Relaxed structures from a DFT study of Cu on Sc's site at the superlattice intrinsic stacking fault on (111) in Al3Sc (Pm-3m)

They can include metastable forms and reference structures, such as a clean host or a free molecule. Learned potentials proposed many of the starting structures, and made any amorphous part.

A guest at one site (Al90CuSc29), relaxed in r2SCAN:
120
Lattice="8.6692 -5.0052 0 0 10.0104 0 -2.8897 -1.6684 23.5511" pbc="T T T"
Sc 5.776 -3.337 1.212
Al 1.441 -0.833 1.21
Al 4.331 -0.833 1.208
Al 7.221 -0.834 1.209
Al -0.003 1.669 1.21
Sc 2.887 1.67 1.21
Al 5.776 1.669 1.208
Al 1.441 4.172 1.208
Al 4.33 4.173 1.208
Al 7.22 4.172 1.205
Sc -0.005 6.675 1.212
Al 2.886 6.675 1.209
Al 7.223 -4.172 3.576
Sc 2.886 -1.669 3.57
Al 5.774 -1.667 3.577
Al 1.443 0.836 3.575
Al 4.33 0.834 3.575
Al 7.219 0.835 3.576
Sc -0.005 3.338 3.57
Al 2.885 3.338 3.575
Sc 5.775 3.337 3.567
Al 1.44 5.839 3.577
Al 4.33 5.839 3.576
Al -0.004 8.346 3.576
Al 4.327 -2.502 5.945
Al 7.222 -2.5 5.943
Sc -0.001 0.003 5.946
Al 2.884 -0.004 5.936
Sc 5.77 0.002 5.947
Al 1.436 2.505 5.936
Al 4.335 2.506 5.936
Al 7.217 2.507 5.944
Al -0.006 5.003 5.945
Sc 2.884 5.001 5.947
Al 5.777 5.002 5.944
Al 1.443 7.51 5.943
Sc 5.777 -3.335 8.327
Al 1.452 -0.832 8.296
Al 4.317 -0.833 8.299
Al 7.212 -0.827 8.29
Al 0.003 1.679 8.296
Sc 2.886 1.67 8.316
Al 5.769 1.683 8.293
Al 1.435 4.16 8.299
Al 4.34 4.16 8.293
Al 7.23 4.177 8.287
Sc -0.003 6.675 8.327
Al 2.887 6.664 8.29
Al 7.332 -4.187 10.646
Sc 2.883 -1.73 10.643
Al 7.113 0.815 10.645
Sc -0.059 3.367 10.643
Sc 5.834 3.372 10.638
Al 4.259 5.757 10.645
Al 0.037 8.448 10.646
Al 5.733 -1.551 10.654
Al 1.463 0.848 10.717
Al 4.307 0.85 10.723
Al 2.887 3.31 10.723
Al 1.521 5.745 10.654
Sc 5.779 -3.324 12.939
Sc 0.008 6.672 12.939
Al 2.887 -3.473 12.977
Al -1.323 -0.761 12.974
Al 1.452 -0.731 12.973
Al 4.312 -0.717 12.979
Al 0.09 1.628 12.973
Al 5.789 1.616 12.976
Al 1.532 4.097 12.979
Al -1.567 4.241 12.977
Al 4.291 4.211 12.976
Cu 3.315 1.917 13.141
Al 1.493 0.865 15.227
Al 4.35 -4.177 15.305
Al 0.023 -1.666 15.301
Sc 2.885 -1.714 15.32
Al 5.756 -1.662 15.298
Al 4.307 0.844 15.281
Al -1.434 0.857 15.301
Al 2.881 3.313 15.281
Sc -0.044 3.36 15.32
Sc 5.814 3.36 15.319
Al 1.436 5.82 15.298
Al -1.445 5.861 15.305
Al 2.887 0.005 17.647
Al 1.445 2.503 17.647
Al 5.782 -4.997 17.668
Al 1.441 -2.501 17.67
Al 4.337 -2.501 17.672
Sc 0.003 0.005 17.652
Sc 5.779 0.005 17.652
Al -1.448 2.503 17.67
Al 4.333 2.505 17.652
Al 0 5.012 17.672
Sc 2.891 5.008 17.652
Al -1.44 7.511 17.668
Al 2.89 -3.335 20.033
Sc 5.78 -3.334 20.033
Al -1.445 -0.831 20.032
Al 1.445 -0.831 20.029
Al 4.333 -0.832 20.029
Al -0.001 1.672 20.029
Sc 2.889 1.671 20.011
Al 5.779 1.672 20.029
Al -1.447 4.175 20.033
Al 1.443 4.173 20.029
Al 4.334 4.174 20.029
Sc 0 6.677 20.033
Al 4.333 -4.17 22.396
Al -0.001 -1.666 22.394
Sc 2.889 -1.668 22.397
Al 5.778 -1.665 22.395
Al -1.446 0.837 22.394
Al 1.444 0.837 22.391
Al 4.333 0.837 22.391
Sc -0.003 3.341 22.397
Al 2.889 3.339 22.391
Sc 5.778 3.339 22.396
Al -1.448 5.842 22.396
Al 1.444 5.841 22.395

A guest at one site (Al90CuSc29), relaxed in r2SCAN:
120
Lattice="8.6692 -5.0052 0 0 10.0104 0 -2.8897 -1.6684 23.5511" pbc="T T T"
Sc 5.791 -3.326 1.214
Al 1.457 -0.824 1.214
Al 4.342 -0.825 1.207
Al 7.237 -0.824 1.209
Al 0.012 1.679 1.214
Sc 2.903 1.679 1.206
Al 5.792 1.673 1.188
Al 1.454 4.178 1.207
Al 4.342 4.185 1.188
Al 7.241 4.184 1.193
Sc 0.013 6.683 1.214
Al 2.903 6.685 1.209
Sc 5.79 3.346 3.54
Al 7.239 -4.164 3.572
Sc 2.901 -1.66 3.569
Al 5.789 -1.657 3.576
Al 1.457 0.844 3.575
Al 4.347 0.841 3.57
Al 7.232 0.842 3.571
Sc 0.01 3.347 3.569
Al 2.899 3.349 3.57
Al 1.457 5.847 3.576
Al 4.343 5.847 3.571
Al 0.011 8.356 3.572
Al 4.342 -2.493 5.936
Al 7.236 -2.494 5.935
Sc 0.01 0.009 5.949
Al 2.898 0.006 5.933
Sc 5.787 0.008 5.948
Al 1.452 2.511 5.933
Al 4.345 2.512 5.925
Al 7.231 2.512 5.929
Al 0.009 5.012 5.936
Sc 2.898 5.013 5.948
Al 5.789 5.011 5.929
Al 1.455 7.518 5.935
Sc 5.788 -3.33 8.3
Al 1.462 -0.831 8.287
Al 4.335 -0.831 8.29
Al 7.241 -0.83 8.288
Al 0.009 1.686 8.287
Sc 2.9 1.677 8.294
Al 5.789 1.685 8.288
Al 1.445 4.175 8.29
Al 4.351 4.176 8.288
Al 7.225 4.175 8.29
Sc 0.008 6.683 8.3
Al 2.898 6.691 8.288
Al 7.304 -4.206 10.637
Al 5.782 -1.577 10.638
Al 1.387 0.804 10.641
Al 4.403 0.803 10.64
Al 7.155 0.801 10.637
Al 2.895 3.416 10.64
Al 1.522 5.801 10.638
Al 4.269 5.801 10.637
Al 0.007 8.434 10.637
Sc 2.896 -1.664 10.652
Sc 0.004 3.345 10.652
Sc 5.787 3.345 10.651
Al 2.893 -3.414 12.983
Sc 5.781 -3.333 12.965
Al -1.374 -0.79 12.983
Al 1.378 -0.788 12.985
Al 4.406 -0.789 12.985
Al 0.003 1.592 12.985
Al 5.782 1.594 12.987
Sc 2.892 1.673 12.996
Al -1.513 4.217 12.983
Al 1.517 4.215 12.985
Al 4.269 4.215 12.987
Sc 0.002 6.678 12.965
Al 4.345 -4.164 15.33
Al -0.003 -1.676 15.333
Sc 2.889 -1.669 15.323
Al 5.779 -1.674 15.33
Al -1.456 0.84 15.333
Al 1.448 0.839 15.341
Sc -0.004 3.341 15.323
Sc 5.777 3.338 15.331
Al 1.436 5.847 15.33
Al -1.437 5.85 15.33
Al 4.33 0.841 15.351
Al 2.89 3.335 15.351
Al 5.765 -5.005 17.693
Al 1.438 -2.492 17.688
Al 4.342 -2.484 17.693
Sc -0.026 -0.012 17.667
Al 2.898 0.007 17.693
Sc 5.814 -0.011 17.665
Al -1.442 2.496 17.688
Al 1.452 2.512 17.693
Al 0.017 5.008 17.693
Sc 2.895 5.046 17.665
Al -1.455 7.5 17.693
Al 4.292 2.481 17.761
Cu 2.552 1.477 19.741
Al 2.898 -3.335 20.041
Sc 5.782 -3.325 20.047
Al -1.442 -0.829 20.045
Al 1.459 -0.821 20.046
Al 4.3 -0.75 20.044
Al 0.016 1.678 20.046
Al 1.497 4.104 20.044
Al -1.442 4.183 20.041
Sc 0.009 6.674 20.047
Al 5.71 1.676 20.05
Al 4.304 4.112 20.05
Al 1.499 0.869 22.323
Al 4.313 0.873 22.336
Al 2.909 3.304 22.336
Al 4.35 -4.174 22.399
Al 0.025 -1.656 22.397
Sc 2.9 -1.694 22.406
Al 5.771 -1.651 22.398
Al -1.425 0.854 22.397
Sc -0.02 3.364 22.406
Sc 5.82 3.364 22.411
Al 1.453 5.828 22.398
Al -1.442 5.859 22.399

A guest at one site (Al90CuSc29), relaxed in r2SCAN:
120
Lattice="8.6692 -5.0052 0 0 10.0104 0 -2.8897 -1.6684 23.5511" pbc="T T T"
Al 7.269 4.2 1.132
Sc 5.755 -3.318 1.211
Al 1.451 -0.838 1.21
Al 4.337 -0.821 1.203
Al 7.225 -0.843 1.198
Al -0.003 1.681 1.21
Sc 2.916 1.687 1.212
Al 5.797 1.68 1.196
Al 1.455 4.171 1.203
Al 4.351 4.185 1.196
Sc 0.001 6.648 1.211
Al 2.88 6.683 1.198
Al 7.227 -4.165 3.551
Sc 2.898 -1.664 3.568
Al 5.785 -1.659 3.568
Al 1.454 0.843 3.56
Al 4.346 0.841 3.566
Al 7.224 0.842 3.563
Sc 0.005 3.346 3.568
Al 2.898 3.348 3.566
Sc 5.789 3.345 3.557
Al 1.452 5.844 3.568
Al 4.338 5.84 3.563
Al 0.004 8.346 3.551
Al 4.338 -2.497 5.931
Al 7.228 -2.496 5.928
Sc 0.003 0.005 5.92
Al 2.895 0.004 5.929
Sc 5.784 0.005 5.939
Al 1.449 2.51 5.929
Al 4.344 2.511 5.926
Al 7.225 2.508 5.925
Al 0.003 5.011 5.931
Sc 2.893 5.012 5.939
Al 5.782 5.008 5.925
Al 1.45 7.513 5.928
Sc 5.783 -3.332 8.289
Al 1.454 -0.833 8.28
Al 4.329 -0.833 8.287
Al 7.235 -0.833 8.284
Al 0.003 1.681 8.28
Sc 2.893 1.673 8.291
Al 5.783 1.683 8.28
Al 1.441 4.17 8.287
Al 4.346 4.171 8.28
Al 7.219 4.171 8.279
Sc 0.003 6.679 8.289
Al 2.893 6.687 8.284
Al 7.293 -4.211 10.625
Al 5.779 -1.583 10.627
Al 1.371 0.795 10.627
Al 4.407 0.796 10.625
Al 7.153 0.797 10.626
Sc 5.78 3.34 10.646
Al 2.89 3.423 10.625
Al 1.516 5.801 10.627
Al 4.264 5.801 10.626
Al -0.003 8.426 10.625
Sc 2.888 -1.665 10.652
Sc -0.001 3.339 10.652
Al 2.889 -3.42 12.977
Sc 5.775 -3.333 12.953
Al -1.386 -0.797 12.983
Al 1.366 -0.793 12.978
Al 4.402 -0.788 12.976
Al -0.006 1.585 12.978
Al 5.776 1.597 12.982
Sc 2.882 1.667 12.951
Al -1.521 4.217 12.977
Al 1.516 4.211 12.976
Al 4.268 4.209 12.982
Sc -0.001 6.673 12.953
Al 4.339 -4.167 15.321
Al -0.009 -1.68 15.324
Sc 2.881 -1.671 15.313
Al 5.772 -1.677 15.317
Al -1.463 0.837 15.324
Al 1.442 0.836 15.315
Al 4.319 0.84 15.322
Sc -0.009 3.335 15.313
Al 2.884 3.325 15.322
Al -1.442 5.846 15.321
Al 1.431 5.842 15.317
Sc 5.771 3.335 15.352
Al 5.771 -5 17.7
Al 1.435 -2.502 17.679
Al 4.327 -2.507 17.677
Sc -0.008 -0.001 17.667
Al 2.883 0 17.673
Sc 5.771 -0.002 17.661
Al -1.452 2.498 17.679
Al 1.439 2.502 17.673
Al 4.321 2.498 17.695
Al -0.011 5.006 17.677
Sc 2.881 5.004 17.661
Al -1.447 7.503 17.7
Al 2.904 -3.348 20.039
Sc 5.773 -3.3 20.034
Al 1.424 -0.845 20.041
Al 4.324 -0.82 20.039
Al -0.022 1.66 20.041
Sc 2.853 1.65 20.029
Al -1.45 4.194 20.039
Al 1.449 4.159 20.039
Sc 0.026 6.654 20.034
Al -1.501 -0.863 20.115
Al 5.766 1.712 20.097
Al 4.363 4.143 20.097
Al 4.38 -4.246 22.396
Al -0.015 -1.673 22.393
Sc 2.893 -1.671 22.393
Al 5.777 -1.663 22.398
Al -1.46 0.828 22.393
Al 1.446 0.838 22.394
Al 4.369 0.906 22.386
Sc -0.003 3.346 22.393
Al 2.966 3.335 22.386
Al 1.446 5.839 22.398
Al -1.49 5.921 22.396
Cu -2.553 -1.471 22.751

A guest at one site (Al90CuSc29), relaxed in r2SCAN:
120
Lattice="8.6692 -5.0052 0 0 10.0104 0 -2.8897 -1.6684 23.5511" pbc="T T T"
Sc 5.782 -3.334 1.214
Al 1.447 -0.83 1.212
Al 4.337 -0.83 1.21
Al 7.227 -0.831 1.21
Al 0.002 1.672 1.212
Sc 2.893 1.673 1.212
Al 5.782 1.672 1.21
Al 1.447 4.175 1.21
Al 4.337 4.175 1.209
Al 7.226 4.175 1.208
Sc 0.001 6.678 1.214
Al 2.892 6.678 1.21
Al 7.23 -4.169 3.578
Sc 2.893 -1.666 3.572
Al 5.782 -1.665 3.579
Al 1.45 0.838 3.577
Al 4.337 0.837 3.577
Al 7.227 0.838 3.577
Sc 0.003 3.341 3.571
Al 2.893 3.34 3.577
Sc 5.783 3.341 3.569
Al 1.448 5.842 3.58
Al 4.338 5.842 3.578
Al 0.003 8.348 3.578
Al 4.337 -2.499 5.946
Al 7.232 -2.497 5.946
Sc 0.009 0.005 5.95
Al 2.895 -0.002 5.939
Sc 5.78 0.005 5.948
Al 1.446 2.507 5.938
Al 4.345 2.509 5.939
Al 7.227 2.509 5.946
Al 0.004 5.006 5.946
Sc 2.894 5.004 5.949
Al 5.787 5.005 5.946
Al 1.453 7.512 5.946
Sc 5.787 -3.335 8.329
Al 1.465 -0.829 8.298
Al 4.331 -0.83 8.301
Al 7.222 -0.825 8.288
Al 0.014 1.684 8.296
Sc 2.897 1.672 8.318
Al 5.781 1.682 8.297
Al 1.443 4.162 8.299
Al 4.348 4.162 8.297
Al 7.24 4.181 8.293
Sc 0.008 6.68 8.329
Al 2.896 6.666 8.292
Al 7.337 -4.188 10.647
Sc 2.898 -1.727 10.645
Al 5.744 -1.559 10.648
Al 7.118 0.821 10.649
Sc -0.052 3.374 10.643
Sc 5.841 3.37 10.643
Al 1.521 5.76 10.646
Al 4.32 0.849 10.717
Al 1.476 0.854 10.728
Al 2.893 3.312 10.726
Al 4.259 5.748 10.657
Al 0.046 8.462 10.656
Sc 5.768 -3.334 12.941
Sc -0.004 6.688 12.942
Al 2.893 -3.468 12.979
Al -1.324 -0.762 12.978
Al 1.468 -0.713 12.981
Al 4.326 -0.728 12.975
Al -0.009 1.621 12.979
Al 5.689 1.629 12.976
Al 4.246 4.103 12.982
Al -1.569 4.249 12.976
Al 1.485 4.215 12.978
Cu 2.466 1.93 13.141
Al 4.283 0.868 15.23
Al 4.341 -4.187 15.298
Al 0.02 -1.659 15.3
Sc 2.89 -1.71 15.322
Al 5.753 -1.662 15.302
Al 1.47 0.848 15.28
Al -1.448 0.859 15.309
Al 2.894 3.318 15.284
Sc -0.039 3.364 15.318
Sc 5.82 3.363 15.324
Al 1.427 5.837 15.308
Al -1.46 5.866 15.301
Al 2.89 0.009 17.649
Al 4.332 2.506 17.649
Al 5.777 -4.996 17.673
Al 1.442 -2.497 17.674
Al 4.338 -2.498 17.672
Sc -0.001 0.008 17.655
Sc 5.775 0.008 17.653
Al -1.451 2.51 17.671
Al 1.444 2.509 17.653
Al -0.005 5.017 17.67
Sc 2.887 5.011 17.655
Al -1.443 7.511 17.671
Al 2.891 -3.332 20.035
Sc 5.78 -3.331 20.035
Al -1.444 -0.828 20.035
Al 1.446 -0.828 20.03
Al 4.334 -0.829 20.03
Al 0 1.675 20.031
Sc 2.891 1.674 20.013
Al 5.78 1.675 20.03
Al -1.446 4.178 20.033
Al 1.445 4.177 20.031
Al 4.335 4.176 20.03
Sc 0.001 6.68 20.035
Al 4.336 -4.167 22.398
Al 0.002 -1.662 22.396
Sc 2.893 -1.664 22.398
Al 5.781 -1.662 22.397
Al -1.442 0.84 22.396
Al 1.447 0.84 22.392
Al 4.336 0.84 22.393
Sc 0.001 3.344 22.398
Al 2.892 3.342 22.393
Sc 5.782 3.342 22.399
Al -1.444 5.845 22.398
Al 1.447 5.844 22.398

A guest at one site (Al90CuSc29), relaxed in r2SCAN:
120
Lattice="8.6692 -5.0052 0 0 10.0104 0 -2.8897 -1.6684 23.5511" pbc="T T T"
Sc 5.782 -3.331 1.214
Al 1.448 -0.828 1.21
Al 4.337 -0.828 1.213
Al 7.229 -0.828 1.214
Al 0.004 1.674 1.21
Sc 2.893 1.674 1.214
Al 5.782 1.673 1.214
Al 1.448 4.176 1.213
Al 4.337 4.177 1.214
Al 7.228 4.177 1.208
Sc 0.003 6.679 1.215
Al 2.894 6.68 1.214
Al 7.227 -4.166 3.576
Sc 2.89 -1.663 3.576
Al 5.781 -1.661 3.576
Al 1.446 0.839 3.574
Al 4.338 0.838 3.576
Al 7.226 0.839 3.575
Sc 0.001 3.341 3.576
Al 2.892 3.344 3.576
Sc 5.782 3.342 3.576
Al 1.449 5.843 3.576
Al 4.336 5.844 3.575
Al 0.002 8.348 3.576
Al 4.333 -2.495 5.944
Al 7.228 -2.496 5.941
Al 2.891 0.002 5.943
Al 1.443 2.509 5.943
Al 4.34 2.509 5.939
Al 7.222 2.509 5.941
Al 0.002 5.006 5.943
Al 5.78 5.006 5.941
Al 1.449 7.514 5.941
Sc 0.001 0.004 5.951
Sc 5.78 0.004 5.951
Sc 2.891 5.01 5.951
Sc 5.783 -3.332 8.302
Al 1.453 -0.834 8.303
Al 4.329 -0.831 8.307
Al 7.234 -0.831 8.304
Al 0.001 1.681 8.303
Sc 2.893 1.674 8.301
Al 5.781 1.679 8.296
Al 1.441 4.17 8.307
Al 4.342 4.173 8.296
Al 7.222 4.173 8.298
Sc 0.002 6.68 8.302
Al 2.894 6.686 8.304
Al 7.294 -4.216 10.638
Al 5.779 -1.566 10.635
Al 1.361 0.789 10.635
Al 4.412 0.801 10.638
Al 7.149 0.802 10.639
Al 2.896 3.426 10.638
Al 1.53 5.794 10.635
Al 4.265 5.796 10.639
Al -0.007 8.43 10.638
Sc 2.89 -1.664 10.688
Sc 0.001 3.34 10.688
Sc 5.781 3.342 10.672
Sc 5.779 -3.282 12.933
Sc 2.849 1.648 12.933
Sc 0.044 6.651 12.933
Al 2.923 -3.436 12.994
Al -1.465 -0.842 13.046
Al 1.34 -0.804 12.993
Al 4.407 -0.752 12.993
Al -0.029 1.568 12.993
Al 5.778 1.695 13.04
Al 1.549 4.199 12.992
Al 4.354 4.162 13.04
Al -1.518 4.255 12.994
Al 4.389 -4.229 15.316
Al -0.049 -1.683 15.318
Sc 2.891 -1.666 15.304
Al 5.779 -1.666 15.319
Al -1.485 0.804 15.318
Al 1.451 0.842 15.314
Al 4.366 0.92 15.316
Sc 0 3.343 15.304
Al 2.977 3.327 15.316
Al 1.443 5.844 15.319
Al -1.471 5.922 15.316
Cu 5.974 3.452 15.611
Al 4.369 2.526 17.627
Al 5.781 -5 17.665
Al 1.44 -2.488 17.669
Al 4.34 -2.511 17.664
Sc 0.03 0.021 17.665
Al 2.909 0.017 17.664
Sc 5.784 -0.025 17.667
Al -1.438 2.497 17.669
Al 1.466 2.517 17.664
Al -0.008 5.02 17.664
Sc 2.867 5.028 17.667
Al -1.443 7.512 17.665
Al 2.896 -3.329 20.035
Sc 5.786 -3.325 20.041
Al -1.436 -0.825 20.021
Al 1.451 -0.825 20.033
Al 4.339 -0.826 20.033
Al 0.008 1.675 20.033
Sc 2.897 1.676 20.038
Al 5.785 1.673 20.017
Al -1.438 4.179 20.035
Al 1.451 4.176 20.033
Al 4.338 4.18 20.017
Sc 0.01 6.679 20.041
Al 4.341 -4.163 22.402
Al 0.006 -1.661 22.4
Sc 2.896 -1.66 22.398
Al 5.785 -1.66 22.402
Al -1.439 0.841 22.4
Al 1.45 0.841 22.401
Al 4.341 0.84 22.399
Sc 0.007 3.344 22.398
Al 2.895 3.345 22.399
Sc 5.785 3.344 22.377
Al -1.438 5.847 22.401
Al 1.452 5.846 22.402

A guest at one site (Al90CuSc29), relaxed in r2SCAN:
120
Lattice="8.6692 -5.0052 0 0 10.0104 0 -2.8897 -1.6684 23.5511" pbc="T T T"
Sc 5.785 -3.33 1.213
Al 1.449 -0.828 1.212
Al 4.34 -0.829 1.214
Al 7.231 -0.829 1.216
Al 0.005 1.674 1.212
Sc 2.895 1.675 1.195
Al 5.787 1.676 1.214
Al 1.45 4.178 1.214
Al 4.342 4.178 1.214
Al 7.231 4.178 1.212
Sc 0.006 6.68 1.213
Al 2.895 6.681 1.216
Al 7.23 -4.167 3.572
Sc 2.893 -1.663 3.573
Al 5.783 -1.661 3.575
Al 1.448 0.839 3.567
Al 4.34 0.839 3.572
Al 7.228 0.84 3.575
Sc 0.003 3.342 3.573
Al 2.894 3.344 3.572
Sc 5.784 3.343 3.572
Al 1.451 5.844 3.575
Al 4.338 5.844 3.575
Al 0.003 8.349 3.572
Al 4.335 -2.497 5.934
Al 7.228 -2.497 5.931
Sc 0.003 0.005 5.943
Al 2.893 0.002 5.933
Sc 5.78 0.004 5.948
Al 1.446 2.509 5.933
Al 4.339 2.508 5.933
Al 7.226 2.507 5.933
Al 0.002 5.007 5.934
Sc 2.891 5.009 5.948
Al 5.782 5.009 5.933
Al 1.449 7.513 5.931
Sc 5.783 -3.333 8.293
Al 1.452 -0.832 8.289
Al 4.329 -0.834 8.293
Al 7.234 -0.833 8.291
Al 0.002 1.678 8.289
Sc 2.892 1.673 8.292
Al 5.781 1.681 8.289
Al 1.44 4.171 8.293
Al 4.343 4.171 8.289
Al 7.223 4.173 8.291
Sc 0.003 6.68 8.293
Al 2.893 6.686 8.291
Al 7.293 -4.209 10.631
Al 5.778 -1.584 10.634
Al 1.377 0.798 10.632
Al 4.403 0.797 10.635
Al 7.153 0.797 10.634
Al 2.889 3.419 10.635
Al 1.514 5.801 10.634
Al 4.264 5.801 10.634
Al -0.002 8.425 10.631
Sc 2.887 -1.664 10.654
Sc 0 3.336 10.654
Sc 5.782 3.342 10.651
Al 2.885 -3.418 12.984
Sc 5.775 -3.334 12.96
Al -1.369 -0.787 12.988
Al 1.362 -0.785 12.992
Al 4.401 -0.789 12.984
Al -0.002 1.577 12.992
Al 5.78 1.589 12.982
Sc 2.887 1.67 12.964
Al -1.52 4.212 12.984
Al 1.515 4.211 12.984
Al 4.263 4.216 12.982
Sc -0.003 6.673 12.96
Al 4.352 -4.178 15.329
Sc 2.911 -1.683 15.307
Al 5.795 -1.684 15.332
Al 4.307 0.827 15.334
Al 2.867 3.322 15.334
Sc 5.749 3.322 15.305
Sc -0.005 3.368 15.307
Al -1.445 5.863 15.329
Al 1.436 5.865 15.332
Al -0.009 -1.614 15.386
Al -1.406 0.804 15.387
Al 1.387 0.804 15.393
Al 5.862 -5.005 17.672
Al 4.337 -2.502 17.683
Al 1.404 -2.422 17.679
Al 2.853 -0.005 17.676
Sc 5.782 0 17.669
Al -1.398 2.431 17.679
Al 1.419 2.479 17.676
Al 4.332 2.504 17.68
Al -0.001 5.012 17.683
Sc 2.888 5.012 17.669
Al -1.407 7.584 17.672
Cu 0.277 0.163 18.086
Al 2.883 -3.329 20.032
Al -1.402 -0.806 19.981
Al 4.337 -0.819 20.037
Sc 2.919 1.689 20.049
Al 5.799 1.681 20.029
Al -1.444 4.166 20.032
Al 1.456 4.17 20.037
Al 4.353 4.186 20.029
Sc 5.756 -3.315 20.05
Al 1.458 -0.839 20.054
Al -0.001 1.687 20.054
Sc 0.004 6.647 20.05
Al 4.341 -4.167 22.401
Al 0.008 -1.665 22.39
Sc 2.902 -1.663 22.407
Al 5.786 -1.659 22.402
Al -1.441 0.844 22.39
Al 1.459 0.846 22.4
Al 4.346 0.844 22.401
Sc 0.008 3.349 22.407
Al 2.901 3.346 22.401
Sc 5.791 3.347 22.395
Al -1.441 5.848 22.4
Al 1.454 5.845 22.402

A guest at one site (Al90CuSc29), relaxed in r2SCAN:
120
Lattice="8.6692 -5.0052 0 0 10.0104 0 -2.8897 -1.6684 23.5511" pbc="T T T"
Sc 5.783 -3.336 1.206
Al 1.449 -0.83 1.21
Al 4.336 -0.833 1.204
Al 7.229 -0.833 1.205
Al 0.002 1.673 1.208
Sc 2.893 1.672 1.207
Al 5.783 1.666 1.191
Al 1.447 4.173 1.207
Al 4.335 4.178 1.187
Al 7.23 4.178 1.186
Sc 0.004 6.677 1.209
Al 2.895 6.679 1.206
Sc 5.783 3.342 3.538
Al 7.231 -4.168 3.569
Sc 2.894 -1.665 3.566
Al 5.783 -1.662 3.572
Al 1.449 0.839 3.573
Al 4.34 0.836 3.569
Al 7.227 0.837 3.57
Sc 0.003 3.342 3.566
Al 2.892 3.344 3.569
Al 1.451 5.842 3.573
Al 4.337 5.844 3.569
Al 0.004 8.35 3.569
Al 4.336 -2.496 5.933
Al 7.23 -2.497 5.932
Sc 0.003 0.006 5.947
Al 2.893 0.003 5.932
Sc 5.782 0.005 5.946
Al 1.446 2.509 5.932
Al 4.339 2.509 5.924
Al 7.226 2.509 5.928
Al 0.004 5.009 5.934
Sc 2.893 5.01 5.946
Al 5.783 5.008 5.928
Al 1.449 7.515 5.933
Sc 5.784 -3.33 8.297
Al 1.457 -0.831 8.286
Al 4.331 -0.832 8.288
Al 7.236 -0.831 8.287
Al 0.005 1.685 8.287
Sc 2.896 1.676 8.294
Al 5.785 1.684 8.286
Al 1.441 4.174 8.289
Al 4.347 4.175 8.286
Al 7.221 4.174 8.289
Sc 0.004 6.682 8.298
Al 2.895 6.69 8.286
Al 7.302 -4.206 10.636
Sc 2.894 -1.663 10.65
Al 5.78 -1.577 10.637
Al 1.385 0.805 10.642
Al 4.401 0.804 10.64
Al 7.154 0.801 10.637
Al 2.892 3.418 10.64
Al 1.52 5.803 10.637
Al 4.266 5.803 10.636
Al 0.004 8.434 10.636
Sc 0.002 3.346 10.652
Sc 5.785 3.345 10.651
Al 2.892 -3.409 12.982
Sc 5.781 -3.331 12.964
Al -1.373 -0.787 12.98
Al 1.379 -0.786 12.987
Al 4.404 -0.787 12.986
Al 0.004 1.594 12.986
Al 5.78 1.594 12.986
Sc 2.891 1.675 12.999
Al -1.514 4.219 12.982
Al 1.516 4.218 12.984
Al 4.266 4.219 12.985
Sc 0 6.681 12.964
Al 4.344 -4.16 15.326
Al 0 -1.672 15.33
Sc 2.889 -1.663 15.329
Al 5.779 -1.672 15.331
Al -1.452 0.846 15.33
Sc -0.002 3.345 15.322
Sc 5.781 3.345 15.322
Al 1.436 5.85 15.328
Al -1.436 5.853 15.328
Al 1.451 0.845 15.352
Al 4.331 0.844 15.354
Al 2.89 3.34 15.35
Al 5.765 -4.999 17.686
Al 1.438 -2.485 17.688
Al 4.344 -2.483 17.687
Sc -0.032 -0.013 17.661
Sc 5.815 -0.012 17.662
Al -1.431 2.494 17.687
Al 1.487 2.491 17.749
Al 0.018 5.011 17.686
Sc 2.892 5.048 17.66
Al -1.456 7.499 17.685
Al 2.891 0.051 17.751
Al 4.294 2.492 17.75
Al 2.893 -3.339 20.036
Sc 5.788 -3.333 20.043
Al -1.444 -0.829 20.04
Al 1.447 -0.819 20.033
Al 4.34 -0.819 20.035
Al 0.086 1.673 20.037
Al 5.7 1.671 20.039
Al 1.493 4.112 20.035
Al 4.292 4.115 20.035
Al -1.441 4.178 20.04
Sc -0.002 6.676 20.043
Cu 2.897 1.287 20.254
Al 2.896 3.296 22.321
Al 4.341 -4.182 22.392
Al 0.015 -1.666 22.395
Sc 2.894 -1.695 22.398
Al 5.772 -1.664 22.394
Al -1.43 0.848 22.39
Al 1.456 0.851 22.369
Al 4.333 0.853 22.371
Sc -0.025 3.36 22.402
Sc 5.814 3.361 22.404
Al 1.448 5.826 22.39
Al -1.451 5.853 22.391
